Relaxed structures: AgIn2AsSe2

In AgIn2AsSe2, every In atom was replaced by Al, Sc or Lu. Each began in the structure of AgIn2AsSe2, and the atoms and the lattice relaxed within its symmetry.

AgIn2AsSe2 (I-4m2), relaxed in r2SCAN+SOC (our DFT code):
{"group": "I-4m2", "cell": {"a": 4.272, "c": 18.563}, "sites": [["Ag", "2a", 0, 0, 0], ["As", "2c", 0, 0.5, 0.25], ["In", "4e", 0, 0, 0.3325], ["Se", "4f", 0, 0.5, 0.5846]]}

AgIn2AsSe2 (I-4m2), relaxed in optB88-vdW (CP2K):
{"group": "I-4m2", "cell": {"a": 4.346, "c": 18.834}, "sites": [["Ag", "2a", 0, 0, 0], ["As", "2c", 0, 0.5, 0.25], ["In", "4e", 0, 0, 0.3328], ["Se", "4f", 0, 0.5, 0.5838]]}

AgAl2AsSe2 (I-4m2), relaxed in optB88-vdW (CP2K):
{"group": "I-4m2", "cell": {"a": 4.011, "c": 18.567}, "sites": [["Ag", "2a", 0, 0, 0], ["Al", "4e", 0, 0, 0.3274], ["As", "2c", 0, 0.5, 0.25], ["Se", "4f", 0, 0.5, 0.5968]]}

AgSc2AsSe2 (I-4m2), relaxed in optB88-vdW (CP2K):
{"group": "I-4m2", "cell": {"a": 4.332, "c": 18.093}, "sites": [["Ag", "2a", 0, 0, 0], ["As", "2c", 0, 0.5, 0.25], ["Sc", "4e", 0, 0, 0.3339], ["Se", "4f", 0, 0.5, 0.5885]]}

AgLu2AsSe2 (I-4m2), relaxed in PBEsol (our DFT code):
{"group": "I-4m2", "cell": {"a": 4.444, "c": 17.591}, "sites": [["Ag", "2a", 0, 0, 0], ["As", "2c", 0, 0.5, 0.25], ["Lu", "4e", 0, 0, 0.3383], ["Se", "4f", 0, 0.5, 0.5791]]}

AgLu2AsSe2 (I-4m2), relaxed in r2SCAN+SOC (our DFT code):
{"group": "I-4m2", "cell": {"a": 4.463, "c": 17.993}, "sites": [["Ag", "2a", 0, 0, 0], ["As", "2c", 0, 0.5, 0.25], ["Lu", "4e", 0, 0, 0.3372], ["Se", "4f", 0, 0.5, 0.5815]]}

AgLu2AsSe2 (I-4m2), relaxed in MS0 (VASP):
{"group": "I-4m2", "cell": {"a": 4.459, "c": 17.984}, "sites": [["Ag", "2a", 0, 0, 0], ["As", "2c", 0, 0.5, 0.25], ["Lu", "4e", 0, 0, 0.3375], ["Se", "4f", 0, 0.5, 0.5805]]}

AgLu2AsSe2 (I-4m2), relaxed in HSE06 (VASP):
{"group": "I-4m2", "cell": {"a": 4.49, "c": 18.146}, "sites": [["Ag", "2a", 0, 0, 0], ["As", "2c", 0, 0.5, 0.25], ["Lu", "4e", 0, 0, 0.3373], ["Se", "4f", 0, 0.5, 0.5815]]}

AgLu2AsSe2 (I-4m2), relaxed in optB88-vdW (CP2K):
{"group": "I-4m2", "cell": {"a": 4.513, "c": 17.967}, "sites": [["Ag", "2a", 0, 0, 0], ["As", "2c", 0, 0.5, 0.25], ["Lu", "4e", 0, 0, 0.3367], ["Se", "4f", 0, 0.5, 0.5827]]}

AgLu2AsSe2 (I-4m2), held on the lattice of AgIn2AsSe2, relaxed in r2SCAN (our DFT code):
{"group": "I-4m2", "cell": {"a": 4.273, "c": 18.57}, "sites": [["Ag", "2a", 0, 0, 0], ["As", "2c", 0, 0.5, 0.25], ["Lu", "4e", 0, 0, 0.3371], ["Se", "4f", 0, 0.5, 0.5804]]}

AgLu2AsSe2 (I-4m2), held on the lattice of AgIn2AsSe2, relaxed in PBEsol (our DFT code):
{"group": "I-4m2", "cell": {"a": 4.261, "c": 18.257}, "sites": [["Ag", "2a", 0, 0, 0], ["As", "2c", 0, 0.5, 0.25], ["Lu", "4e", 0, 0, 0.3379], ["Se", "4f", 0, 0.5, 0.5786]]}

AgLu2AsSe2 (I-4m2), held on the lattice of AgIn2AsSe2, relaxed in r2SCAN+SOC (our DFT code):
{"group": "I-4m2", "cell": {"a": 4.272, "c": 18.563}, "sites": [["Ag", "2a", 0, 0, 0], ["As", "2c", 0, 0.5, 0.25], ["Lu", "4e", 0, 0, 0.3371], ["Se", "4f", 0, 0.5, 0.5805]]}

AgLu2AsSe2 (I-4m2), held on the lattice of AgIn2AsSe2, relaxed in MS0 (VASP):
{"group": "I-4m2", "cell": {"a": 4.287, "c": 18.474}, "sites": [["Ag", "2a", 0, 0, 0], ["As", "2c", 0, 0.5, 0.25], ["Lu", "4e", 0, 0, 0.3376], ["Se", "4f", 0, 0.5, 0.5794]]}

AgLu2AsSe2 (I-4m2), held on the lattice of AgIn2AsSe2, relaxed in HSE06 (VASP):
{"group": "I-4m2", "cell": {"a": 4.268, "c": 18.662}, "sites": [["Ag", "2a", 0, 0, 0], ["As", "2c", 0, 0.5, 0.25], ["Lu", "4e", 0, 0, 0.3374], ["Se", "4f", 0, 0.5, 0.5799]]}

AgLu2AsSe2 (I-4m2), held on the lattice of AgIn2AsSe2, relaxed in optB88-vdW (CP2K):
{"group": "I-4m2", "cell": {"a": 4.346, "c": 18.834}, "sites": [["Ag", "2a", 0, 0, 0], ["As", "2c", 0, 0.5, 0.25], ["Lu", "4e", 0, 0, 0.3368], ["Se", "4f", 0, 0.5, 0.582]]}
